Relaxed crystal structures

Mg2Ga2S5 (P-3m1), relaxed in vdW-DF3-opt2:
{"group": "P-3m1", "cell": {"a": 3.708, "c": 15.199}, "sites": [["Mg", "2d", "1/3", "2/3", 0.0995], ["Ga", "2d", "1/3", "2/3", 0.6684], ["S", "1a", 0, 0, 0], ["S", "2d", "1/3", "2/3", 0.3984], ["S", "2d", "1/3", "2/3", 0.8131]]}

ZnGa2S4 (I-4), relaxed in vdW-DF3-opt2:
{"group": "I-4", "cell": {"a": 5.284, "c": 10.392}, "sites": [["Zn", "2a", 0, 0, 0], ["Ga", "2b", 0, 0, 0.5], ["Ga", "2c", 0, 0.5, 0.25], ["S", "8g", 0.2649, 0.242, 0.1327]]}

CdGa2S4 (I-4), relaxed in vdW-DF3-opt2:
{"group": "I-4", "cell": {"a": 5.54, "c": 10.238}, "sites": [["Cd", "2a", 0, 0, 0], ["Ga", "2b", 0, 0, 0.5], ["Ga", "2c", 0, 0.5, 0.25], ["S", "8g", 0.2733, 0.2636, 0.1386]]}

AgGaS2 (I-42d), relaxed in vdW-DF3-opt2:
{"group": "I-42d", "cell": {"a": 5.74, "c": 10.468}, "sites": [["Ag", "4a", 0, 0, 0], ["Ga", "4b", 0, 0, 0.5], ["S", "8d", 0.2843, 0.25, 0.125]]}

LiGaS2 (I-42d), relaxed in vdW-DF3-opt2:
{"group": "I-42d", "cell": {"a": 5.548, "c": 10.335}, "sites": [["Li", "4a", 0, 0, 0], ["Ga", "4b", 0, 0, 0.5], ["S", "8d", 0.2658, 0.25, 0.125]]}

MgGa2S4 (I-4), relaxed in vdW-DF3-opt2:
{"group": "I-4", "cell": {"a": 5.48, "c": 10.237}, "sites": [["Mg", "2a", 0, 0, 0], ["Ga", "2b", 0, 0, 0.5], ["Ga", "2c", 0, 0.5, 0.25], ["S", "8g", 0.2666, 0.2574, 0.1347]]}

CsGaS2 (C2/c), relaxed in vdW-DF3-opt2:
{"group": "C2/c", "cell": {"a": 7.337, "b": 12.037, "c": 5.937, "beta": 113.73}, "sites": [["Cs", "4e", 0, 0.3568, 0.25], ["Ga", "4e", 0, 0.9962, 0.25], ["S", "8f", 0.1854, 0.1036, 0.0981]]}

LiGaS2 (Pmc21), relaxed in vdW-DF3-opt2:
{"group": "Pmc2_1", "cell": {"a": 3.717, "b": 6.844, "c": 6.246}, "sites": [["Ga", "2a", 0, 0.3457, 0], ["Li", "2b", 0.5, 0.8354, 0], ["S", "2a", 0, 0.3434, 0.3683], ["S", "2b", 0.5, 0.8264, 0.3847]]}

LiGaS2 (P-4m2), relaxed in vdW-DF3-opt2:
{"group": "P-4m2", "cell": {"a": 3.712, "c": 5.707}, "sites": [["Ga", "1a", 0, 0, 0], ["Li", "1c", 0.5, 0.5, 0.5], ["S", "2g", 0, 0.5, 0.2402]]}

LiGaS2 (P3121), relaxed in vdW-DF3-opt2:
{"group": "P3_121", "cell": {"a": 6.102, "c": 7.219}, "sites": [["Ga", "3a", 0.4242, 0, "1/3"], ["Li", "3b", 0.3484, 0, "5/6"], ["S", "6c", 0.379, 0.3443, 0.2625]]}

CaGa2S4 (I-4), relaxed in vdW-DF3-opt2:
{"group": "I-4", "cell": {"a": 6.312, "c": 7.882}, "sites": [["Ca", "2a", 0, 0, 0], ["Ga", "2b", 0, 0, 0.5], ["Ga", "2c", 0, 0.5, 0.25], ["S", "8g", 0.2778, 0.2933, 0.1577]]}

NaGaS2 (I-42d), relaxed in vdW-DF3-opt2:
{"group": "I-42d", "cell": {"a": 6.349, "c": 8.997}, "sites": [["Na", "4a", 0, 0, 0], ["Ga", "4b", 0, 0, 0.5], ["S", "8d", 0.3085, 0.25, 0.125]]}

SrGa2S4 (I-4), relaxed in vdW-DF3-opt2:
{"group": "I-4", "cell": {"a": 6.506, "c": 7.871}, "sites": [["Sr", "2a", 0, 0, 0], ["Ga", "2b", 0, 0, 0.5], ["Ga", "2c", 0, 0.5, 0.25], ["S", "8g", 0.2797, 0.3079, 0.1612]]}
